Relaxed structures: P42/mnm IrO2(110) on I4/mmm Sr2TiO4(001)

4 cells of IrO2(110) on 5 of Sr2TiO4(001), with [1-1-2] along [2-10]; the film is strained by −2.9% and −2.9% in the plane and +1.3% along its normal. The learned potential PET-MAD placed the film on the substrate, for up to three pairs of terminations. DFT then relaxed up to 6 Å on each side of the interface, with the rest of the substrate held and the rest of the film rigid, and the same atoms of each slab alone.

The interface (32 Ir, 124 O, 30 Sr and 15 Ti atoms), relaxed in r2SCAN+rVV10:
201
Lattice="3.8813 7.7626 0 -7.7626 3.8813 0 0 0 44.8" pbc="T T F"
O -3.888 3.88 7.14
O -0.007 3.88 7.14
O -3.888 7.762 7.14
O -0.007 7.762 7.14
O 3.874 7.762 7.14
Sr -1.936 1.946 7.307
Sr -5.817 5.828 7.307
Sr -1.936 5.828 7.307
Sr 1.946 5.828 7.307
Sr -1.936 9.709 7.307
Ti 0.002 0.004 9.08
O -3.884 1.941 9.092
O -0.003 1.942 9.092
O -5.825 3.882 9.094
Ti -3.879 3.885 9.08
O -1.944 3.882 9.094
Ti 0.002 3.885 9.08
O 1.937 3.883 9.094
O -3.884 5.823 9.092
O -0.003 5.823 9.092
Ti -3.879 7.767 9.08
O -1.944 7.764 9.094
Ti 0.002 7.767 9.08
O 1.937 7.764 9.094
O -3.884 9.704 9.092
Sr -1.939 1.944 10.939
Sr -5.82 5.825 10.939
Sr -1.939 5.825 10.939
Sr 1.942 5.825 10.939
Sr -1.939 9.706 10.939
O -3.886 3.882 11.093
O -0.005 3.882 11.093
O -3.886 7.764 11.093
O -0.005 7.763 11.093
O 3.876 7.763 11.093
O -1.941 1.941 13.406
O -5.822 5.822 13.406
O -1.941 5.822 13.406
O 1.941 5.822 13.406
O -1.941 9.703 13.406
Sr 0 0 13.565
Sr -3.881 3.881 13.565
Sr 0 3.881 13.565
Sr -3.881 7.763 13.565
Sr 0 7.763 13.565
O -3.881 1.941 15.396
Ti -1.941 1.941 15.396
O 0 1.941 15.396
O -5.822 3.881 15.396
O -1.941 3.881 15.396
O 1.941 3.881 15.396
Ti -5.822 5.822 15.396
O -3.881 5.822 15.396
Ti -1.941 5.822 15.396
O 0 5.822 15.396
Ti 1.941 5.822 15.396
O -1.941 7.763 15.396
O 1.941 7.763 15.396
O -3.881 9.703 15.396
Ti -1.941 9.703 15.396
Sr 0 0 17.227
Sr -3.881 3.881 17.227
Sr 0 3.881 17.227
Sr -3.881 7.763 17.227
Sr 0 7.763 17.227
O -1.941 1.941 17.386
O -5.822 5.822 17.386
O -1.941 5.822 17.386
O 1.941 5.822 17.386
O -1.941 9.703 17.386
O -0.003 0.003 19.643
O -3.789 3.811 19.7
O -0.143 3.971 19.672
O -3.739 7.668 19.671
O -0.083 7.838 19.702
Sr -1.779 1.979 19.87
Sr -1.94 5.822 19.887
Sr 1.969 5.787 19.87
Sr -5.853 5.856 19.869
Sr -2.102 9.664 19.869
O -5.823 7.759 21.438
Ti -3.88 3.841 21.506
Ti -0.002 7.805 21.508
O -3.919 9.677 21.64
O 0.036 1.966 21.652
O -5.769 3.848 21.688
O 1.889 7.801 21.707
Ti 3.88 7.762 21.725
Ti 0.058 3.898 21.805
O -3.883 5.717 21.814
O 0.005 5.927 21.803
Ti -3.939 7.742 21.803
O -3.884 1.942 21.93
O -1.987 3.87 21.921
O -1.893 7.772 21.917
O -3.863 11.633 23.495
O 0.311 3.915 23.575
O -4.194 7.745 23.57
Sr -5.984 5.707 23.707
Sr -1.92 5.821 23.657
Sr 2.103 5.939 23.709
Sr -1.957 2.027 23.783
Sr -1.958 9.614 23.781
O -4.352 3.602 24.694
O 0.44 8.01 24.681
O -0.399 1.5 25.582
O -1.507 4.343 25.601
O -2.428 7.251 25.603
O -3.54 10.096 25.582
O -2.777 2.278 26.642
Ir -4.38 3.393 26.646
Ir 0.447 8.207 26.638
O -1.156 9.321 26.626
O -5.988 4.455 26.741
O 2.056 7.142 26.741
Ir -0.981 2.896 26.838
O 0.802 3.495 26.84
O -3.761 5.215 26.796
O -0.17 6.383 26.772
Ir 3.855 7.74 26.804
Ir -2.951 8.701 26.837
Ir 1.425 5.316 26.9
Ir -1.966 5.797 26.858
Ir -5.353 6.284 26.904
O -4.734 8.102 26.851
O -0.497 1.432 28.068
O -1.506 4.334 28.097
O -2.434 7.258 28.097
O -3.447 10.162 28.067
O -4.416 3.346 28.728
O 0.443 8.235 28.727
O 1.403 5.307 28.842
O -5.462 6.245 28.843
Ir -0.53 1.424 30.031
O -2.138 2.505 30.027
O -6.692 4.213 30.04
Ir -1.505 4.335 30.043
Ir -4.897 4.796 30.027
O -3.111 5.414 30.027
O -0.87 6.167 30.044
Ir 0.917 6.783 30.027
Ir -2.473 7.245 30.041
O 2.712 7.364 30.023
O -4.08 8.323 30.026
O -1.84 9.075 30.035
Ir -0.047 9.671 30.003
Ir -3.448 10.155 30.029
O 0.098 3.255 30.051
Ir 1.891 3.848 30.064
O -4.413 3.364 31.287
O 1.409 5.305 31.287
O -5.383 6.275 31.287
O 0.439 8.216 31.287
O -0.526 1.426 32.005
O -1.496 4.337 32.005
O -2.467 7.248 32.005
O -3.437 10.159 32.005
O -2.809 2.283 33.193
O -3.779 5.194 33.193
O 2.043 7.135 33.193
O -4.749 8.105 33.193
Ir -1.021 2.878 33.254
Ir -4.407 3.369 33.259
O 0.769 3.475 33.326
O -6.023 4.446 33.326
Ir 1.414 5.309 33.259
Ir -1.991 5.789 33.254
Ir -5.378 6.28 33.259
O -0.201 6.386 33.326
Ir 3.83 7.73 33.254
Ir 0.444 8.22 33.259
Ir -2.962 8.7 33.254
O -1.172 9.297 33.326
O -0.64 1.389 34.48
O -1.611 4.3 34.48
O -2.581 7.211 34.48
O -3.551 10.122 34.48
O -4.274 3.416 35.212
O 1.548 5.356 35.212
O -5.245 6.327 35.212
O 0.577 8.267 35.212
O 0.184 3.284 36.334
O -6.609 4.254 36.334
O -0.787 6.195 36.334
O -1.757 9.106 36.334
Ir -0.45 1.457 36.401
Ir -1.42 4.368 36.401
Ir -2.391 7.279 36.401
Ir -3.361 10.19 36.401
Ir -3.85 1.941 36.496
Ir -4.821 4.852 36.496
Ir 1.001 6.793 36.496
Ir -5.791 7.763 36.496
O -2.044 2.542 36.698
O -3.014 5.453 36.698
O 2.808 7.393 36.698
O -3.985 8.364 36.698
O -4.459 3.355 37.676
O 1.363 5.296 37.676
O -5.429 6.266 37.676
O 0.393 8.207 37.676

The strained slab of P42/mnm IrO2(110) alone (32 Ir and 64 O atoms), relaxed in r2SCAN+rVV10:
96
Lattice="3.8813 7.7626 0 -7.7626 3.8813 0 0 0 25.6" pbc="T T F"
O -0.498 1.431 6.739
O -1.469 4.343 6.738
O -2.439 7.253 6.738
O -3.409 10.165 6.738
Ir -0.963 2.894 7.938
O 0.831 3.492 7.901
O -5.961 4.462 7.901
Ir -1.933 5.805 7.938
O -0.139 6.403 7.901
Ir -2.903 8.716 7.938
O -1.11 9.314 7.901
Ir -3.874 11.627 7.938
O -2.756 2.296 7.962
Ir -4.356 3.38 8.027
O -3.726 5.207 7.962
Ir 1.466 5.321 8.027
Ir -5.327 6.291 8.027
O 2.096 7.148 7.962
O -4.697 8.118 7.962
Ir 0.495 8.232 8.027
O -0.489 1.434 9.21
O -1.459 4.346 9.21
O -2.43 7.256 9.21
O -3.399 10.167 9.21
O -4.495 3.334 9.95
O 1.327 5.275 9.95
O -5.465 6.245 9.95
O 0.357 8.186 9.95
O -2.141 2.501 11.146
O -3.111 5.412 11.146
O 2.71 7.353 11.146
O -4.082 8.323 11.146
Ir -0.534 1.42 11.174
O 0.096 3.247 11.203
Ir 1.889 3.845 11.191
O -6.697 4.218 11.203
Ir -1.505 4.331 11.174
Ir -4.903 4.815 11.191
O -0.875 6.158 11.203
Ir 0.918 6.756 11.191
Ir -2.475 7.242 11.174
O -1.845 9.069 11.203
Ir -0.052 9.667 11.191
Ir -3.445 10.153 11.174
O -4.41 3.362 12.441
O 1.412 5.303 12.441
O -5.38 6.274 12.441
O 0.442 8.214 12.441
O -0.524 1.424 13.16
O -1.494 4.335 13.16
O -2.464 7.246 13.16
O -3.435 10.157 13.16
O -2.806 2.281 14.347
O -3.776 5.192 14.347
O 2.046 7.133 14.347
O -4.747 8.103 14.347
Ir -1.019 2.877 14.409
Ir -4.405 3.367 14.413
Ir 1.417 5.307 14.413
Ir -1.989 5.787 14.409
Ir -5.375 6.278 14.413
Ir 3.833 7.728 14.409
Ir 0.447 8.218 14.413
Ir -2.959 8.698 14.409
O 0.772 3.473 14.481
O -6.021 4.444 14.481
O -0.199 6.384 14.481
O -1.169 9.295 14.481
O -0.638 1.387 15.635
O -1.608 4.298 15.635
O -2.578 7.209 15.635
O -3.549 10.12 15.635
O -4.272 3.414 16.366
O 1.55 5.355 16.366
O -5.242 6.325 16.366
O 0.58 8.265 16.366
O 0.186 3.282 17.489
O -6.606 4.252 17.489
O -0.784 6.193 17.489
O -1.754 9.104 17.489
Ir -0.447 1.455 17.555
Ir -1.418 4.366 17.555
Ir -2.388 7.277 17.555
Ir -3.358 10.188 17.555
Ir -3.848 1.939 17.651
Ir -4.818 4.85 17.651
Ir 1.004 6.791 17.651
Ir -5.788 7.761 17.651
O -2.041 2.54 17.853
O -3.012 5.451 17.853
O 2.81 7.391 17.853
O -3.982 8.362 17.853
O -4.457 3.353 18.831
O 1.366 5.294 18.831
O -5.427 6.264 18.831
O 0.395 8.205 18.831
